Relaxed structures: Ti5Ru6As

Films of Ti5Ru6As with (001) faces were cut to different thicknesses. Each has the bulk's composition, and bare surfaces. Indices refer to the conventional cell of the ordered crystal (Immm). The in-plane lattice was held at the bulk's, and all atoms relaxed.

Ti5Ru6As (Immm), relaxed in PBEsol:
{"group": "Immm", "cell": {"a": 4.286, "b": 6.061, "c": 12.891}, "sites": [["As", "2d", 0, 0.5, 0], ["Ru", "4h", 0, 0.2489, 0.5], ["Ru", "8l", 0, 0.2509, 0.1658], ["Ti", "2a", 0, 0, 0], ["Ti", "4i", 0, 0, 0.3339], ["Ti", "4j", 0, 0.5, 0.3323]]}

Ti5Ru6As (Immm), relaxed in r2SCAN+D3(BJ):
{"group": "Immm", "cell": {"a": 4.29, "b": 6.067, "c": 12.903}, "sites": [["As", "2d", 0, 0.5, 0], ["Ru", "4h", 0, 0.249, 0.5], ["Ru", "8l", 0, 0.2509, 0.1658], ["Ti", "2a", 0, 0, 0], ["Ti", "4i", 0, 0, 0.3342], ["Ti", "4j", 0, 0.5, 0.3322]]}

The (001) surface of Ti5Ru6As (Immm), 6.4 Å film, relaxed in r2SCAN:
12
Lattice="6.0977 0 0 0 4.3107 0 0 0 17.3228" pbc="T T F"
Ti 3.049 0 6.457
Ti 0 0 6.569
Ru 1.528 2.155 6.651
Ru 4.57 2.155 6.651
Ru 1.542 0 8.661
Ru 4.556 0 8.661
As 0 2.155 8.661
Ti 3.049 2.155 8.661
Ru 1.528 2.155 10.672
Ru 4.57 2.155 10.672
Ti 0 0 10.754
Ti 3.049 0 10.866

The (001) surface of Ti5Ru6As (Immm), 6.4 Å film, relaxed in PBEsol:
12
Lattice="6.0612 0 0 0 4.286 0 0 0 17.3228" pbc="T T F"
Ti 3.031 0 6.469
Ti 0 0 6.575
Ru 1.518 2.143 6.662
Ru 4.543 2.143 6.662
Ru 1.532 0 8.661
Ru 4.529 0 8.661
As 0 2.143 8.661
Ti 3.031 2.143 8.661
Ti 0 0 10.748
Ru 1.518 2.143 10.661
Ru 4.543 2.143 10.661
Ti 3.031 0 10.854

The (001) surface of Ti5Ru6As (Immm), 6.4 Å film, relaxed in r2SCAN+D3(BJ):
12
Lattice="6.0675 0 0 0 4.2896 0 0 0 17.3228" pbc="T T F"
Ti 3.034 0 6.45
Ti 0 0 6.561
Ru 1.52 2.145 6.645
Ru 4.547 2.145 6.645
Ru 1.533 0 8.661
Ru 4.535 0 8.661
As 0 2.145 8.661
Ti 3.034 2.145 8.661
Ru 1.52 2.145 10.677
Ru 4.547 2.145 10.677
Ti 0 0 10.762
Ti 3.034 0 10.873

The (001) surface of Ti5Ru6As (Immm), 12.9 Å film, relaxed in r2SCAN:
24
Lattice="6.0977 0 0 0 4.3107 0 0 0 23.7684" pbc="T T F"
Ti 3.049 0 6.384
Ti 0 0 6.505
Ru 1.536 2.155 6.652
Ru 4.561 2.155 6.652
As 0 2.155 8.639
Ti 3.049 2.155 8.599
Ru 1.534 0 8.664
Ru 4.564 0 8.664
Ti 0 0 10.767
Ti 3.049 0 10.815
Ru 1.519 2.155 10.814
Ru 4.579 2.155 10.814
Ru 1.53 0 12.954
Ru 4.567 0 12.954
Ti 0 2.155 12.953
Ti 3.049 2.155 13.002
As 3.049 0 15.129
Ru 1.515 2.155 15.104
Ru 4.583 2.155 15.104
Ti 0 0 15.169
Ru 1.512 0 17.116
Ru 4.585 0 17.116
Ti 3.049 2.155 17.263
Ti 0 2.155 17.385

The (001) surface of Ti5Ru6As (Immm), 12.9 Å film, relaxed in PBEsol:
24
Lattice="6.0612 0 0 0 4.286 0 0 0 23.7684" pbc="T T F"
Ti 3.031 0 6.425
Ti 0 0 6.54
Ru 1.525 2.143 6.677
Ru 4.536 2.143 6.677
Ti 3.031 2.143 8.623
Ru 1.524 0 8.677
Ru 4.537 0 8.677
As 0 2.143 8.664
Ti 0 0 10.779
Ti 3.031 0 10.822
Ru 1.508 2.143 10.816
Ru 4.553 2.143 10.816
Ti 0 2.143 12.946
Ru 1.523 0 12.953
Ru 4.538 0 12.953
Ti 3.031 2.143 12.99
Ti 0 0 15.146
As 3.031 0 15.104
Ru 1.506 2.143 15.092
Ru 4.555 2.143 15.092
Ru 1.506 0 17.091
Ru 4.556 0 17.091
Ti 3.031 2.143 17.228
Ti 0 2.143 17.343

The (001) surface of Ti5Ru6As (Immm), 12.9 Å film, relaxed in r2SCAN+D3(BJ):
24
Lattice="6.0675 0 0 0 4.2896 0 0 0 23.7684" pbc="T T F"
Ti 3.034 0 6.389
Ti 0 0 6.512
Ru 1.529 2.145 6.66
Ru 4.539 2.145 6.66
Ti 3.034 2.145 8.611
Ru 1.526 0 8.675
Ru 4.542 0 8.675
As 0 2.145 8.651
Ti 0 0 10.771
Ti 3.034 0 10.819
Ru 1.511 2.145 10.818
Ru 4.556 2.145 10.818
Ti 0 2.145 12.95
Ru 1.522 0 12.951
Ru 4.545 0 12.951
Ti 3.034 2.145 12.998
As 3.034 0 15.117
Ru 1.508 2.145 15.093
Ru 4.559 2.145 15.093
Ti 0 0 15.158
Ru 1.505 0 17.108
Ru 4.562 0 17.108
Ti 3.034 2.145 17.256
Ti 0 2.145 17.38

The (001) surface of Ti5Ru6As (Immm), 19.3 Å film, relaxed in r2SCAN:
36
Lattice="6.0977 0 0 0 4.3107 0 0 0 30.2139" pbc="T T F"
Ti 3.049 0 6.356
Ti 0 0 6.464
Ru 1.537 2.155 6.636
Ru 4.56 2.155 6.636
Ru 1.53 0 8.647
Ru 4.568 0 8.647
As 0 2.155 8.608
Ti 3.049 2.155 8.577
Ti 0 0 10.744
Ti 3.049 0 10.784
Ru 1.518 2.155 10.797
Ru 4.58 2.155 10.797
Ti 0 2.155 12.921
Ru 1.527 0 12.955
Ru 4.571 0 12.955
Ti 3.049 2.155 12.96
Ti 0 0 15.107
As 3.049 0 15.107
Ru 1.521 2.155 15.107
Ru 4.576 2.155 15.107
Ru 1.527 0 17.259
Ru 4.571 0 17.259
Ti 0 2.155 17.293
Ti 3.049 2.155 17.254
Ti 3.049 0 19.43
Ru 1.518 2.155 19.417
Ru 4.58 2.155 19.417
Ti 0 0 19.47
Ru 1.53 0 21.567
Ru 4.568 0 21.567
As 0 2.155 21.606
Ti 3.049 2.155 21.637
Ru 1.537 2.155 23.578
Ru 4.56 2.155 23.578
Ti 0 0 23.75
Ti 3.049 0 23.857

The (001) surface of Ti5Ru6As (Immm), 19.3 Å film, relaxed in PBEsol:
36
Lattice="6.0612 0 0 0 4.286 0 0 0 30.2139" pbc="T T F"
Ti 3.031 0 6.423
Ti 0 0 6.529
Ru 1.525 2.143 6.683
Ru 4.536 2.143 6.683
Ti 3.031 2.143 8.623
Ru 1.521 0 8.678
Ru 4.54 0 8.678
As 0 2.143 8.659
Ti 0 0 10.779
Ti 3.031 0 10.817
Ru 1.508 2.143 10.817
Ru 4.554 2.143 10.817
Ti 0 2.143 12.938
Ru 1.519 0 12.969
Ru 4.542 0 12.969
Ti 3.031 2.143 12.973
Ti 0 0 15.107
As 3.031 0 15.107
Ru 1.515 2.143 15.107
Ru 4.547 2.143 15.107
Ru 1.519 0 17.245
Ru 4.542 0 17.245
Ti 3.031 2.143 17.241
Ti 0 2.143 17.276
Ti 0 0 19.435
Ti 3.031 0 19.397
Ru 1.508 2.143 19.397
Ru 4.554 2.143 19.397
Ru 1.521 0 21.536
Ru 4.54 0 21.536
As 0 2.143 21.555
Ti 3.031 2.143 21.591
Ru 1.525 2.143 23.531
Ru 4.536 2.143 23.531
Ti 0 0 23.685
Ti 3.031 0 23.791

The (001) surface of Ti5Ru6As (Immm), 19.3 Å film, relaxed in r2SCAN+D3(BJ):
36
Lattice="6.0675 0 0 0 4.2896 0 0 0 30.2139" pbc="T T F"
Ti 3.034 0 6.379
Ti 0 0 6.488
Ru 1.53 2.145 6.66
Ru 4.538 2.145 6.66
As 0 2.145 8.636
Ti 3.034 2.145 8.605
Ru 1.522 0 8.673
Ru 4.546 0 8.673
Ti 0 0 10.764
Ti 3.034 0 10.804
Ru 1.511 2.145 10.815
Ru 4.557 2.145 10.815
Ti 0 2.145 12.932
Ru 1.519 0 12.965
Ru 4.548 0 12.965
Ti 3.034 2.145 12.972
Ti 0 0 15.107
As 3.034 0 15.107
Ru 1.514 2.145 15.107
Ru 4.553 2.145 15.107
Ru 1.519 0 17.249
Ru 4.548 0 17.249
Ti 3.034 2.145 17.242
Ti 0 2.145 17.282
Ti 0 0 19.45
Ti 3.034 0 19.409
Ru 1.511 2.145 19.399
Ru 4.557 2.145 19.399
Ru 1.522 0 21.541
Ru 4.546 0 21.541
As 0 2.145 21.578
Ti 3.034 2.145 21.609
Ru 1.53 2.145 23.554
Ru 4.538 2.145 23.554
Ti 0 0 23.726
Ti 3.034 0 23.835
